Relaxed structures from a DFT study of the etch step (*N)2(*NH)SiF + HF(g) + NH3(g) → (*N)2SiF2···*NH2 + NH3(g) (HF adding across the Si-N back bond (to *NH), with NH3 as the proton's relay) on β-Si3N4(0001) with 6.0 OH and 6.0 NH per nm²

They can include metastable forms and reference structures, such as a clean host or a free molecule. Learned potentials proposed many of the starting structures, and made any amorphous part.

A slab (F2H36N60O8Si45), relaxed in r2SCAN+rVV10 with the first 60 atoms held:
151
Lattice="13.1581 0 0 -6.5791 11.3953 0 0 0 25" pbc="T T F"
H 10.907 0.976 6
H 6.859 1.361 6
H 1.971 1.461 6
H 4.328 4.775 6
H 0.28 5.159 6
H 8.55 5.26 6
H -2.251 8.573 6
H 6.859 8.958 6
H 1.971 9.058 6
H 4.546 1.866 6.36
H -0.657 2.727 6.36
H 9.269 3.005 6.359
H -2.033 5.664 6.36
H 5.922 6.525 6.36
H 2.689 6.803 6.359
H 4.546 9.463 6.36
H -0.657 10.323 6.36
H -3.89 10.602 6.359
N 8.772 0 7.197
Si 10.487 0.212 7.197
Si 7.731 1.379 7.197
Si 1.52 2.207 7.197
N -0.203 2.392 7.197
N 4.609 2.426 7.197
N 8.752 2.779 7.197
N 2.193 3.798 7.197
Si 3.908 4.011 7.197
Si 1.152 5.177 7.197
Si 8.099 6.006 7.197
N -1.97 6.225 7.197
N 6.376 6.191 7.197
N 2.173 6.577 7.197
N -4.386 7.597 7.197
Si -2.672 7.809 7.197
Si 7.731 8.975 7.197
Si 1.52 9.804 7.197
N -0.203 9.989 7.197
N 4.609 10.023 7.197
N -4.406 10.375 7.197
N 4.386 0 8.649
N 10.985 1.02 8.649
N 1.97 1.372 8.649
N 6.783 1.406 8.649
Si 5.059 1.591 8.649
Si -1.152 2.42 8.649
Si 9.251 3.586 8.649
N -2.193 3.799 8.649
N 4.406 4.818 8.649
N 0.203 5.205 8.649
N 8.549 5.171 8.649
Si -1.52 5.389 8.649
Si 5.427 6.218 8.649
Si 2.672 7.384 8.649
N 4.386 7.597 8.649
N -2.173 8.617 8.649
N 1.97 8.969 8.649
N 6.782 9.003 8.649
Si 5.059 9.188 8.649
Si -1.152 10.017 8.649
Si -3.908 11.183 8.649
Si 10.495 0.187 10.09
Si 7.749 1.374 10.087
Si 1.512 2.187 10.149
N -0.22 2.403 10.088
N 4.628 2.421 10.095
N 8.768 2.78 10.092
N 2.194 3.783 10.124
Si 3.909 4.001 10.095
Si 1.163 5.17 10.096
Si 8.081 6.015 10.094
N -1.952 6.216 10.099
N 6.357 6.198 10.096
N 2.175 6.583 10.096
N -4.382 7.598 10.115
Si -2.663 7.803 10.102
Si 7.746 8.994 10.098
Si 1.497 9.795 10.1
N -0.225 9.995 10.103
N 4.621 10.005 10.102
N -4.392 10.398 10.11
N 2.203 11.381 10.117
N 6.823 1.387 11.534
Si -1.205 2.431 11.488
Si 9.225 3.609 11.548
N 4.377 4.832 11.529
N 8.507 5.17 11.542
N 6.795 8.988 11.54
N 11.001 0.994 11.555
N 1.895 1.372 11.628
Si 5.108 1.61 11.555
N 10.944 3.814 11.633
N 0.225 5.168 11.555
Si -1.495 5.396 11.56
Si 5.409 6.209 11.556
Si 2.657 7.383 11.563
N -2.167 8.6 11.553
N 1.93 8.954 11.551
Si 5.087 9.17 11.558
Si -1.182 10.022 11.567
Si -3.926 11.217 11.597
N 4.387 0.031 11.661
N 4.375 7.598 11.663
N -0.215 2.448 12.94
N 4.775 2.568 12.938
N 8.763 2.716 12.948
N -4.444 10.302 12.944
Si 10.451 0.189 12.985
Si 7.737 1.342 13.001
Si 3.915 4.038 13.004
Si 1.184 5.098 13.017
Si 8.106 6.004 13.013
N -2.008 6.247 12.963
N 6.404 6.209 12.963
N 2.176 6.498 12.967
Si -2.696 7.83 13.025
Si 7.729 8.933 13.012
Si 1.514 9.789 13.013
N -0.18 10.013 12.974
N 4.568 10.027 12.968
N 8.769 7.573 13.141
N 2.189 11.367 13.139
N 2.222 3.736 13.19
Si 1.647 2.093 13.284
H -0.407 3.297 13.489
H -0.642 1.754 13.569
H 4.389 1.938 13.638
H 9.52 2.673 13.626
H -2.474 5.627 13.625
H 2.95 6.417 13.629
H 6.103 6.924 13.626
H 4.089 9.392 13.607
H -0.495 10.705 13.653
H -3.926 10.511 13.789
F 2.915 1.205 13.908
O 10.99 1.108 14.25
H 8.401 4.221 14.249
H -0.557 5.705 14.2
O 6.813 1.306 14.347
H 6.154 2.015 14.348
O 4.326 4.933 14.312
O 0.155 5.048 14.288
H 5.248 5.228 14.26
O 8.625 5.161 14.313
H 1.864 8.019 14.263
O 6.741 8.867 14.314
H -1.317 8.963 14.29
O 2.055 8.969 14.319
H 6.048 9.542 14.266
O -2.23 8.647 14.351
F 0.979 1.811 14.775
H 10.861 0.773 15.141
